Relaxed structures: F-43m HfPdSn(110) on P-4m2 Si3Ge(112) [diamond structure (110)]

3 cells of HfPdSn(110) on 2 of Si3Ge(112), with [1-1-2] along [11-1]; the film is strained by +0.5% and +0.2% in the plane and −0.2% along its normal. The learned potential PET-MAD placed the film on the substrate, for up to three pairs of terminations. DFT then relaxed up to 6 Å on each side of the interface, with the rest of the substrate held and the rest of the film rigid, and the same atoms of each slab alone.

The interface (24 Ge, 8 H, 30 Hf, 30 Pd, 72 Si and 30 Sn atoms), relaxed in r2SCAN+rVV10:
194
Lattice="0 7.7543 0 -10.9406 0 0 0 0 60.48" pbc="T T F"
H -7.36 1.839 7.824
H -1.89 1.839 7.824
H -10.412 3.796 7.809
H -4.942 3.796 7.809
H -7.316 5.804 7.793
H -1.846 5.804 7.793
H -10.456 7.722 7.836
H -4.986 7.722 7.836
Si -8.218 1.865 9.05
Si -2.747 1.865 9.05
Si -9.533 3.798 9.017
Si -4.063 3.798 9.017
Ge -8.224 5.775 9.033
Ge -2.754 5.775 9.033
Si -9.588 7.719 9.052
Si -4.117 7.719 9.052
Si -6.826 1.853 10.937
Si -1.355 1.853 10.937
Ge -10.935 3.818 10.945
Ge -5.465 3.818 10.945
Si -6.844 5.774 10.972
Si -1.374 5.774 10.972
Si -5.474 7.686 10.964
Si -0.004 7.686 10.964
Ge -8.206 1.874 12.888
Ge -2.736 1.874 12.888
Si -9.575 3.836 12.912
Si -4.104 3.836 12.912
Si -8.204 5.747 12.893
Si -2.733 5.747 12.893
Si -9.567 7.663 12.869
Si -4.096 7.663 12.869
Si -6.838 1.885 14.845
Si -1.368 1.885 14.845
Si -5.47 3.805 14.825
Si 0 3.805 14.825
Si -6.838 5.724 14.806
Si -1.368 5.724 14.806
Ge -5.47 7.682 14.825
Ge 0 7.682 14.825
Si -9.573 3.794 16.745
Si -4.103 3.794 16.745
Si -8.205 1.875 16.764
Si -2.735 1.875 16.764
Ge -8.205 5.752 16.764
Ge -2.735 5.752 16.764
Si -9.573 7.71 16.783
Si -4.103 7.71 16.783
Si -6.838 1.865 18.683
Si -1.368 1.865 18.683
Ge -5.47 3.823 18.702
Ge 0 3.823 18.702
Si -6.838 5.781 18.722
Si -1.368 5.781 18.722
Si -5.47 7.7 18.702
Si 0 7.7 18.702
Ge -8.205 1.893 20.641
Ge -2.735 1.893 20.641
Si -8.205 5.77 20.641
Si -2.735 5.77 20.641
Si -9.573 7.69 20.622
Si -4.103 7.69 20.622
Si -9.573 3.851 20.66
Si -4.103 3.851 20.66
Si -6.838 1.922 22.599
Si -1.368 1.922 22.599
Si -5.47 3.841 22.579
Si 0 3.841 22.579
Si -6.838 5.76 22.56
Si -1.368 5.76 22.56
Ge -5.47 7.718 22.579
Ge 0 7.718 22.579
Si -8.205 1.911 24.518
Si -2.735 1.911 24.518
Si -9.573 3.831 24.499
Si -4.103 3.831 24.499
Ge -8.205 5.789 24.518
Ge -2.735 5.789 24.518
Si -9.573 7.746 24.537
Si -4.103 7.746 24.537
Si -1.365 1.888 26.42
Si -0.013 7.722 26.433
Si -6.859 1.902 26.461
Ge -10.924 3.822 26.464
Ge -5.484 3.855 26.469
Si -6.844 5.819 26.483
Si -1.35 5.784 26.471
Si -5.476 7.745 26.469
Si -9.615 7.711 28.35
Ge -2.738 1.947 28.36
Si -9.581 3.86 28.446
Si -4.091 3.903 28.413
Si -8.279 5.784 28.358
Si -2.735 5.816 28.371
Si -4.099 7.723 28.385
Ge -8.201 1.879 28.461
Si -6.798 5.648 30.131
Ge -10.915 0.087 30.336
Si -5.488 3.728 30.315
Si -6.717 1.6 30.373
Si -1.499 2.126 30.373
Si -10.905 4.014 30.385
Si -1.522 5.83 30.391
Ge -5.15 7.34 30.488
Hf -3.575 4.739 32.304
Hf -7.301 7.458 32.3
Pd -6.468 4.716 32.448
Hf -10.907 2.095 32.527
Pd -2.693 2.157 32.516
Sn -9.2 4.747 32.453
Pd -9.963 7.331 32.593
Sn -5.378 2.25 32.708
Sn -1.797 7.324 32.682
Sn -5.523 6.001 34.617
Pd -6.411 0.833 34.712
Hf -3.678 0.789 34.73
Pd -10.061 3.415 34.739
Hf -7.38 3.426 34.71
Sn -1.858 3.405 34.721
Pd -2.805 5.941 34.716
Sn -9.117 0.836 34.755
Hf -0.006 5.969 34.751
Sn -5.511 2.126 36.934
Pd -2.778 2.1 36.943
Hf -0.041 2.11 36.939
Pd -6.414 4.712 36.911
Hf -3.694 4.685 36.93
Hf -7.318 7.284 36.923
Sn -1.861 7.271 36.93
Sn -9.144 4.709 36.957
Pd -10.065 7.285 36.953
Sn -9.152 0.822 39.155
Pd -6.419 0.82 39.156
Hf -3.686 0.819 39.156
Pd -10.066 3.405 39.156
Hf -7.333 3.404 39.156
Sn -1.859 3.406 39.155
Sn -5.506 5.991 39.155
Pd -2.772 5.989 39.156
Hf -0.039 5.988 39.156
Sn -5.506 2.114 41.379
Pd -2.772 2.112 41.38
Hf -0.039 2.111 41.38
Sn -9.152 4.699 41.379
Pd -6.419 4.697 41.38
Hf -3.686 4.696 41.38
Pd -10.066 7.282 41.38
Hf -7.333 7.281 41.38
Sn -1.859 7.283 41.379
Sn -9.152 0.822 43.603
Pd -6.419 0.82 43.604
Hf -3.686 0.819 43.604
Pd -10.066 3.405 43.604
Hf -7.333 3.404 43.604
Sn -1.859 3.406 43.603
Sn -5.506 5.991 43.603
Pd -2.772 5.989 43.604
Hf -0.039 5.988 43.604
Sn -5.506 2.114 45.827
Pd -2.772 2.112 45.828
Hf -0.039 2.111 45.828
Sn -9.152 4.699 45.827
Pd -6.419 4.697 45.828
Hf -3.686 4.696 45.828
Pd -10.066 7.282 45.828
Hf -7.333 7.281 45.828
Sn -1.859 7.283 45.827
Sn -9.152 0.822 48.051
Pd -6.419 0.82 48.052
Hf -3.686 0.819 48.052
Pd -10.066 3.405 48.052
Hf -7.333 3.404 48.052
Sn -1.859 3.406 48.051
Sn -5.506 5.991 48.051
Pd -2.772 5.989 48.052
Hf -0.039 5.988 48.052
Pd -2.771 2.116 50.247
Pd -6.418 4.701 50.247
Pd -10.064 7.285 50.247
Sn -5.499 2.127 50.271
Hf -0.035 2.113 50.326
Sn -9.146 4.712 50.271
Hf -3.682 4.698 50.326
Hf -7.329 7.283 50.326
Sn -1.852 7.296 50.271
Pd -6.431 0.805 52.417
Hf -3.704 0.788 52.383
Pd -10.078 3.389 52.417
Hf -7.351 3.372 52.383
Pd -2.784 5.974 52.417
Hf -0.057 5.957 52.383
Sn -9.209 0.738 52.692
Sn -1.915 3.322 52.692
Sn -5.562 5.907 52.692

The strained slab of F-43m HfPdSn(110) alone (30 Hf, 30 Pd and 30 Sn atoms), relaxed in r2SCAN+rVV10:
90
Lattice="0 7.7543 0 -10.9406 0 0 0 0 33.6" pbc="T T F"
Sn -5.59 2.019 6.618
Sn -9.237 4.604 6.618
Sn -1.943 7.189 6.618
Pd -2.778 2.124 6.893
Hf -0.074 2.078 6.915
Pd -6.425 4.709 6.894
Hf -3.721 4.662 6.915
Hf -7.368 7.247 6.915
Pd -10.071 7.294 6.893
Sn -9.154 0.843 9.04
Pd -6.449 0.8 9.033
Hf -3.688 0.83 8.966
Pd -10.096 3.385 9.033
Hf -7.335 3.415 8.966
Sn -1.86 3.427 9.04
Sn -5.507 6.012 9.04
Pd -2.802 5.97 9.033
Hf -0.041 5.999 8.966
Sn -5.52 2.121 11.231
Pd -2.784 2.121 11.236
Hf -0.054 2.109 11.246
Sn -9.167 4.706 11.231
Pd -6.431 4.705 11.235
Hf -3.7 4.694 11.246
Pd -10.078 7.29 11.236
Hf -7.347 7.279 11.246
Sn -1.873 7.291 11.231
Sn -9.165 0.83 13.457
Pd -6.431 0.828 13.458
Hf -3.699 0.827 13.458
Pd -10.078 3.413 13.458
Hf -7.346 3.412 13.458
Sn -1.871 3.414 13.457
Sn -5.518 5.999 13.457
Pd -2.785 5.997 13.458
Hf -0.052 5.996 13.458
Sn -5.518 2.122 15.681
Pd -2.785 2.12 15.682
Hf -0.052 2.119 15.682
Sn -9.165 4.707 15.681
Pd -6.431 4.705 15.682
Hf -3.699 4.704 15.682
Pd -10.078 7.29 15.682
Hf -7.346 7.289 15.682
Sn -1.871 7.291 15.681
Sn -9.165 0.83 17.905
Pd -6.431 0.828 17.906
Hf -3.699 0.827 17.906
Pd -10.078 3.413 17.906
Hf -7.346 3.412 17.906
Sn -1.871 3.414 17.905
Sn -5.518 5.999 17.905
Pd -2.785 5.997 17.906
Hf -0.052 5.996 17.906
Sn -5.518 2.122 20.129
Pd -2.785 2.12 20.13
Hf -0.052 2.119 20.13
Sn -9.165 4.707 20.129
Pd -6.431 4.705 20.13
Hf -3.699 4.704 20.13
Pd -10.078 7.29 20.13
Hf -7.346 7.289 20.13
Sn -1.871 7.291 20.129
Sn -9.165 0.83 22.353
Pd -6.431 0.828 22.354
Hf -3.699 0.827 22.354
Pd -10.078 3.413 22.354
Hf -7.346 3.412 22.354
Sn -1.871 3.414 22.353
Sn -5.518 5.999 22.353
Pd -2.785 5.997 22.354
Hf -0.052 5.996 22.354
Pd -2.783 2.124 24.549
Pd -6.43 4.709 24.549
Pd -10.077 7.293 24.549
Sn -5.511 2.135 24.573
Hf -0.047 2.121 24.628
Sn -9.158 4.72 24.573
Hf -3.694 4.706 24.628
Hf -7.341 7.291 24.628
Sn -1.864 7.304 24.573
Pd -6.443 0.813 26.719
Hf -3.716 0.796 26.685
Pd -10.09 3.397 26.719
Hf -7.363 3.38 26.685
Pd -2.796 5.982 26.719
Hf -0.069 5.965 26.685
Sn -9.221 0.746 26.994
Sn -1.927 3.33 26.994
Sn -5.574 5.915 26.994
